Relaxed structures: Ni3Sn4 with Pt on 1 of 9 Ni sites and Sb on 1 of 12 Sn sites

The cell and atoms relaxed within their starting symmetry. The learned potential PET-MAD chose the sites of any additives.

The crystal (Ni8PtSbSn11), relaxed in r2SCAN:
21
Lattice="6.647 -0.0083 0.0095 1.6251 7.0631 -0.0051 2.5142 1.7911 8.1095" pbc="T T T"
Ni 0.815 2.491 0.803
Sn 5.337 4.032 0.752
Sn 2.368 0.37 1.064
Sn 1.694 4.988 1.566
Ni 3.259 2.766 1.836
Sn 5.437 1.169 1.922
Pt 4.131 5.309 2.716
Sn 7.836 2.364 3.485
Ni 3.376 0.809 3.59
Sn 6.578 5.639 3.826
Sn 4.305 3.178 4.347
Ni 5.811 1.045 4.593
Sn 2.934 6.609 4.663
Ni 6.668 3.538 5.426
Sn 5.366 7.628 6.234
Ni 7.52 6.013 6.258
Sb 9.023 3.842 6.483
Sn 8.406 8.517 7.041
Sn 5.442 4.746 7.3
Ni 9.938 6.323 7.262
Ni 9.154 1.804 8.097
